Relaxed structures: Cmcm YGe(001) on I-42d SiO2(100)

6 cells of YGe(001) on 4 of SiO2(100), with [100] along [011]; the film is strained by +2.8% and +1.2% in the plane and −1.2% along its normal. The learned potential PET-MAD placed the film on the substrate, for up to three pairs of terminations. DFT then relaxed up to 6 Å on each side of the interface, with the rest of the substrate held and the rest of the film rigid, and the same atoms of each slab alone.

The interface (36 Ge, 128 O, 64 Si and 36 Y atoms), relaxed in r2SCAN+rVV10:
264
Lattice="4.8856 7.2981 0 -14.6569 7.2981 0 0 0 44.8" pbc="T T F"
O -0.798 0.757 7.134
O -10.569 8.055 7.134
O -5.684 8.055 7.134
O -0.798 8.055 7.134
O -3.818 2.741 7.809
O 1.067 2.741 7.809
O -8.704 10.04 7.809
O -3.818 10.04 7.809
Si -0.168 1.635 8.193
Si -9.939 8.933 8.193
Si -5.054 8.933 8.193
Si -0.168 8.933 8.193
Si -2.716 3.279 8.772
Si 2.17 3.279 8.772
Si -7.601 10.577 8.772
Si -2.716 10.577 8.772
O -1.26 2.753 8.922
O -11.031 10.051 8.922
O -6.146 10.051 8.922
O -1.26 10.051 8.922
O 0.542 1.015 9.57
O -7.909 4.591 9.592
O -3.023 4.591 9.592
O 1.863 4.591 9.592
O -9.229 8.313 9.57
O -4.343 8.313 9.57
O 0.542 8.313 9.57
O -7.909 11.889 9.592
O -10.913 6.358 10.249
O -6.028 6.358 10.249
O -1.142 6.358 10.249
O 3.744 6.358 10.249
Si -7.282 5.525 10.802
Si -2.396 5.525 10.802
Si 2.49 5.525 10.802
Si -14.616 7.345 10.757
Si -9.731 7.345 10.757
Si -4.845 7.345 10.757
Si 0.041 7.345 10.757
Si -7.282 12.823 10.802
O -8.48 6.47 11.292
O -3.594 6.47 11.292
O 1.292 6.47 11.292
O -8.48 13.768 11.292
O -0.528 0.913 11.997
O -6.803 4.554 11.99
O -1.918 4.554 11.99
O 2.968 4.554 11.99
O -10.299 8.211 11.997
O -5.414 8.211 11.997
O -0.528 8.211 11.997
O -6.803 11.852 11.99
O -3.664 2.737 12.696
O 1.221 2.737 12.696
O -8.55 10.035 12.696
O -3.664 10.035 12.696
Si 0 1.825 13.223
Si -7.328 3.649 13.223
Si -2.443 3.649 13.223
Si 2.443 3.649 13.223
Si -9.771 9.123 13.223
Si -4.886 9.123 13.223
Si 0 9.123 13.223
Si -7.329 10.947 13.223
O -1.221 2.737 13.75
O -10.993 10.035 13.75
O -6.107 10.035 13.75
O -1.221 10.035 13.75
O 0.527 0.912 14.444
O -7.856 4.561 14.444
O -2.97 4.561 14.444
O 1.916 4.561 14.444
O -9.244 8.21 14.444
O -4.359 8.21 14.444
O 0.527 8.21 14.444
O -7.856 11.859 14.444
O -10.993 6.386 15.139
O -6.107 6.386 15.139
O -1.221 6.386 15.139
O 3.664 6.386 15.139
Si 0 0 15.666
Si -7.329 5.474 15.666
Si -2.443 5.474 15.666
Si 2.443 5.474 15.666
Si -9.771 7.298 15.666
Si -4.886 7.298 15.666
Si 0 7.298 15.666
Si -7.329 12.772 15.666
O -8.55 6.386 16.193
O -3.664 6.386 16.193
O 1.221 6.386 16.193
O -8.55 13.684 16.193
O -0.527 0.912 16.887
O -6.801 4.561 16.887
O -1.916 4.561 16.887
O 2.97 4.561 16.887
O -10.298 8.21 16.887
O -5.413 8.21 16.887
O -0.527 8.21 16.887
O -6.801 11.859 16.887
O -3.664 2.737 17.582
O 1.221 2.737 17.582
O -8.55 10.035 17.582
O -3.664 10.035 17.582
Si 0 1.825 18.109
Si -7.329 3.649 18.109
Si -2.443 3.649 18.109
Si 2.443 3.649 18.109
Si -9.771 9.123 18.109
Si -4.886 9.123 18.109
Si 0 9.123 18.109
Si -7.329 10.947 18.109
O -1.221 2.737 18.636
O -10.993 10.035 18.636
O -6.107 10.035 18.636
O -1.221 10.035 18.636
O 0.527 0.912 19.33
O -7.856 4.561 19.33
O -2.97 4.561 19.33
O 1.916 4.561 19.33
O -9.244 8.21 19.33
O -4.359 8.21 19.33
O 0.527 8.21 19.33
O -7.856 11.859 19.33
O -10.993 6.386 20.024
O -6.107 6.386 20.024
O -1.221 6.386 20.024
O 3.664 6.386 20.024
Si 0 0 20.552
Si -7.329 5.474 20.552
Si -2.443 5.474 20.552
Si 2.443 5.474 20.552
Si -9.771 7.298 20.552
Si -4.886 7.298 20.552
Si 0 7.298 20.552
Si -7.329 12.772 20.552
O -8.546 6.38 21.09
O -3.657 6.387 21.089
O 1.219 6.389 21.069
O -8.556 13.681 21.079
O -6.763 4.432 21.647
O -0.386 1.087 21.697
O -1.953 4.417 21.665
O 3.045 4.723 21.85
O -0.554 8.149 21.811
O -10.335 8.187 21.768
O -5.415 8.196 21.781
O -6.887 11.82 21.784
O -3.747 2.628 22.632
O 1.053 3.334 22.553
O -8.662 9.991 22.592
O -3.743 10.049 22.557
Si 0.055 2.097 22.883
Si -2.495 3.591 22.933
Si -2.452 10.934 22.92
Si -7.411 10.908 23.013
Si 2.477 3.899 23.125
Si -0.111 9.015 23.097
Si -9.917 9.068 23.059
Si -4.952 9.085 23.051
O -1.307 2.686 23.516
O -11.156 10.014 23.469
O -6.189 9.998 23.529
O -1.318 9.978 23.553
O 0.821 1.301 24.024
O -2.881 4.696 24.028
O -7.69 4.792 23.979
O -9.556 8.148 24.31
O -4.504 8.159 24.279
O -7.883 11.835 24.265
O 0.223 8.056 24.359
O 2.366 4.81 24.477
O 4.111 6.71 24.848
O -10.503 5.759 25.04
Si -14.228 7.723 25.311
Si -2.278 5.255 25.403
Si -7.22 5.416 25.366
O -0.67 5.742 25.45
Si -7.173 12.772 25.369
O -5.698 6.063 25.514
O -12.772 6.956 25.454
Si 2.978 5.822 25.613
Si -9.735 7.173 25.647
O -3.11 6.574 25.708
Si 0.12 7.196 25.746
Si -4.556 7.362 25.729
O -8.124 6.696 25.776
O 1.705 6.796 26.079
O -2.247 4.054 26.492
O -7.34 4.364 26.586
O -7.543 12.309 26.875
O -10.968 12.539 26.959
Ge -0.078 1.463 27.32
Y -2.895 2.15 27.513
Ge 1.934 3.065 27.616
Y -3.759 10.207 27.634
Y -11.992 7.38 27.73
Ge -0.882 8.223 27.681
Y -9.258 11.246 27.658
Y -0.505 4.785 27.829
Y -6.407 6.363 27.869
Ge -6.744 9.398 27.92
Ge -9.449 5.949 28.386
Ge -3.94 4.856 28.556
Y 2.885 5.482 29.384
Ge 0.443 7.179 29.646
Ge -11.212 9.698 29.65
Y -2.761 6.998 29.796
Ge -8.727 13.255 29.823
Y -5.432 2.931 29.871
Ge -2.125 3.57 29.917
Ge -7.813 4.695 29.931
Y -8.564 8.155 29.894
Ge -5.413 8.488 29.855
Y -6.248 11.524 29.875
Y 0.314 1.864 30
Ge 2.121 3.403 31.742
Ge -3.562 4.566 31.748
Ge 4.488 6.927 31.707
Y -11.77 7.426 31.716
Y -0.347 5.062 31.786
Ge -9.235 5.736 31.77
Y -6.027 6.221 31.755
Y 2.063 8.646 31.797
Y -3.615 9.874 31.84
Y -9.365 11.132 31.796
Ge -1.127 8.205 31.863
Ge -6.816 9.419 31.86
Y 0.472 1.8 33.75
Y -5.228 3.017 33.75
Ge -2.011 3.486 33.741
Ge -7.711 4.703 33.741
Y 2.915 5.449 33.75
Y -2.785 6.666 33.75
Ge 0.431 7.135 33.741
Y -8.485 7.882 33.75
Ge -5.269 8.352 33.741
Ge -10.968 9.568 33.741
Y -6.042 11.531 33.75
Ge -8.526 13.217 33.741
Ge 2.165 3.307 35.726
Ge -3.535 4.523 35.726
Ge -9.235 5.739 35.726
Ge 4.608 6.956 35.726
Ge -1.092 8.172 35.726
Ge -6.792 9.389 35.726
Y -0.327 4.997 35.759
Y -6.027 6.214 35.759
Y -11.727 7.43 35.759
Y 2.116 8.646 35.759
Y -3.584 9.863 35.759
Y -9.284 11.079 35.759
Y 0.524 1.765 37.656
Y -5.176 2.982 37.656
Ge -2.224 3.636 37.74
Ge -7.924 4.852 37.74
Y 2.967 5.414 37.656
Y -2.733 6.631 37.656
Ge 0.218 7.285 37.74
Y -8.433 7.847 37.656
Ge -5.482 8.501 37.74
Ge -11.181 9.717 37.74
Y -5.99 11.496 37.656
Ge -8.739 13.367 37.74

The strained slab of Cmcm YGe(001) alone (36 Ge and 36 Y atoms), relaxed in r2SCAN+rVV10:
72
Lattice="4.8856 7.2981 0 -14.6569 7.2981 0 0 0 23.04" pbc="T T F"
Ge -3.418 4.518 6.507
Ge -9.119 5.735 6.507
Ge -0.976 8.168 6.507
Ge -6.676 9.384 6.507
Ge -12.376 10.6 6.507
Ge -9.933 14.249 6.507
Y -2.922 1.536 6.634
Y -0.478 5.185 6.635
Y -6.179 6.402 6.634
Y -11.879 7.618 6.634
Y -3.735 10.05 6.635
Y -9.435 11.267 6.635
Y 0.358 1.956 8.52
Y -5.341 3.173 8.52
Ge -2.15 3.663 8.55
Ge -7.85 4.88 8.55
Y 2.801 5.606 8.52
Y -2.899 6.822 8.519
Ge 0.293 7.313 8.55
Y -8.599 8.038 8.52
Ge -5.407 8.529 8.55
Ge -11.107 9.745 8.55
Y -6.156 11.687 8.519
Ge -8.664 13.394 8.55
Y -2.857 1.49 10.53
Ge 2.044 3.47 10.538
Ge -3.656 4.687 10.538
Y -0.414 5.139 10.53
Ge -9.356 5.903 10.538
Y -6.114 6.356 10.53
Ge 4.486 7.119 10.538
Y -11.814 7.572 10.53
Ge -1.213 8.336 10.538
Ge -6.913 9.552 10.538
Y -3.671 10.005 10.53
Y -9.371 11.221 10.53
Y 0.385 1.941 12.486
Y -5.315 3.158 12.486
Ge -2.099 3.627 12.477
Ge -7.799 4.844 12.477
Y 2.828 5.59 12.486
Y -2.872 6.807 12.486
Ge 0.344 7.276 12.477
Y -8.572 8.023 12.486
Ge -5.356 8.493 12.477
Ge -11.056 9.709 12.477
Y -6.129 11.672 12.486
Ge -8.613 13.358 12.477
Y -2.857 1.489 14.495
Ge 2.078 3.448 14.462
Ge -3.622 4.664 14.462
Y -0.415 5.138 14.495
Ge -9.322 5.88 14.462
Y -6.114 6.355 14.495
Ge 4.521 7.097 14.462
Y -11.814 7.571 14.495
Ge -1.179 8.313 14.462
Ge -6.879 9.53 14.462
Y -3.672 10.004 14.495
Y -9.372 11.22 14.495
Y 0.437 1.906 16.392
Y -5.263 3.123 16.392
Y 2.88 5.555 16.392
Y -2.82 6.772 16.392
Y -8.52 7.988 16.392
Y -6.077 11.637 16.392
Ge -2.312 3.777 16.476
Ge -8.012 4.993 16.476
Ge 0.131 7.426 16.476
Ge -5.569 8.642 16.476
Ge -11.269 9.858 16.476
Ge -8.826 13.508 16.476
